Relaxed structures: CdAlSbS

In CdAlSbS, every Sb atom was replaced by P or Bi. Each began in the structure of CdAlSbS, and the atoms and the lattice relaxed within its symmetry.

CdAlSbS (R3m), relaxed in LDA (GPAW):
{"group": "R3m", "cell": {"a": 4.21, "c": 20.253}, "sites": [["Al", "3a", 0, 0, 0.5115], ["Cd", "3a", 0, 0, 0.9996], ["S", "3a", 0, 0, 0.6242], ["Sb", "3a", 0, 0, 0.1336]]}

CdAlSbS (R3m), relaxed in MS-PBEl (VASP):
{"group": "R3m", "cell": {"a": 4.318, "c": 20.744}, "sites": [["Al", "3a", 0, 0, 0.4884], ["Cd", "3a", 0, 0, 0.9991], ["S", "3a", 0, 0, 0.3778], ["Sb", "3a", 0, 0, 0.8659]]}

CdAlPS (R3m), relaxed in r2SCAN (VASP):
{"group": "R3m", "cell": {"a": 3.957, "c": 19.889}, "sites": [["Al", "3a", 0, 0, 0.5044], ["Cd", "3a", 0, 0, 0.0094], ["P", "3a", 0, 0, 0.1358], ["S", "3a", 0, 0, 0.6192]]}

CdAlPS (R3m), relaxed in MS-PBEl (VASP):
{"group": "R3m", "cell": {"a": 3.984, "c": 19.98}, "sites": [["Al", "3a", 0, 0, 0.4956], ["Cd", "3a", 0, 0, 0.9907], ["P", "3a", 0, 0, 0.8642], ["S", "3a", 0, 0, 0.3807]]}

CdAlBiS (R3m), relaxed in PBEsol (VASP):
{"group": "R3m", "cell": {"a": 4.337, "c": 20.764}, "sites": [["Al", "3a", 0, 0, 0.4862], ["Bi", "3a", 0, 0, 0.8665], ["Cd", "3a", 0, 0, 0.0028], ["S", "3a", 0, 0, 0.3758]]}

CdAlBiS (R3m), relaxed in LDA (GPAW):
{"group": "R3m", "cell": {"a": 4.282, "c": 20.516}, "sites": [["Al", "3a", 0, 0, 0.4863], ["Bi", "3a", 0, 0, 0.8669], ["Cd", "3a", 0, 0, 0.0029], ["S", "3a", 0, 0, 0.3751]]}

CdAlBiS (R3m), relaxed in MS-PBEl (VASP):
{"group": "R3m", "cell": {"a": 4.393, "c": 21.008}, "sites": [["Al", "3a", 0, 0, 0.4864], ["Bi", "3a", 0, 0, 0.8662], ["Cd", "3a", 0, 0, 0.0013], ["S", "3a", 0, 0, 0.3772]]}

CdAlBiS (R3m), held on the lattice of CdAlSbS, relaxed in r2SCAN (VASP):
{"group": "R3m", "cell": {"a": 4.287, "c": 20.648}, "sites": [["Al", "3a", 0, 0, 0.4863], ["Bi", "3a", 0, 0, 0.8663], ["Cd", "3a", 0, 0, 0.0023], ["S", "3a", 0, 0, 0.3764]]}

CdAlBiS (R3m), held on the lattice of CdAlSbS, relaxed in PBEsol (VASP):
{"group": "R3m", "cell": {"a": 4.266, "c": 20.505}, "sites": [["Al", "3a", 0, 0, 0.4861], ["Bi", "3a", 0, 0, 0.8669], ["Cd", "3a", 0, 0, 0.003], ["S", "3a", 0, 0, 0.3752]]}

CdAlBiS (R3m), held on the lattice of CdAlSbS, relaxed in LDA (GPAW):
{"group": "R3m", "cell": {"a": 4.21, "c": 20.254}, "sites": [["Al", "3a", 0, 0, 0.5138], ["Bi", "3a", 0, 0, 0.1327], ["Cd", "3a", 0, 0, 0.9968], ["S", "3a", 0, 0, 0.6255]]}

CdAlBiS (R3m), held on the lattice of CdAlSbS, relaxed in MS-PBEl (VASP):
{"group": "R3m", "cell": {"a": 4.319, "c": 20.745}, "sites": [["Al", "3a", 0, 0, 0.5137], ["Bi", "3a", 0, 0, 0.1334], ["Cd", "3a", 0, 0, 0.9983], ["S", "3a", 0, 0, 0.6235]]}
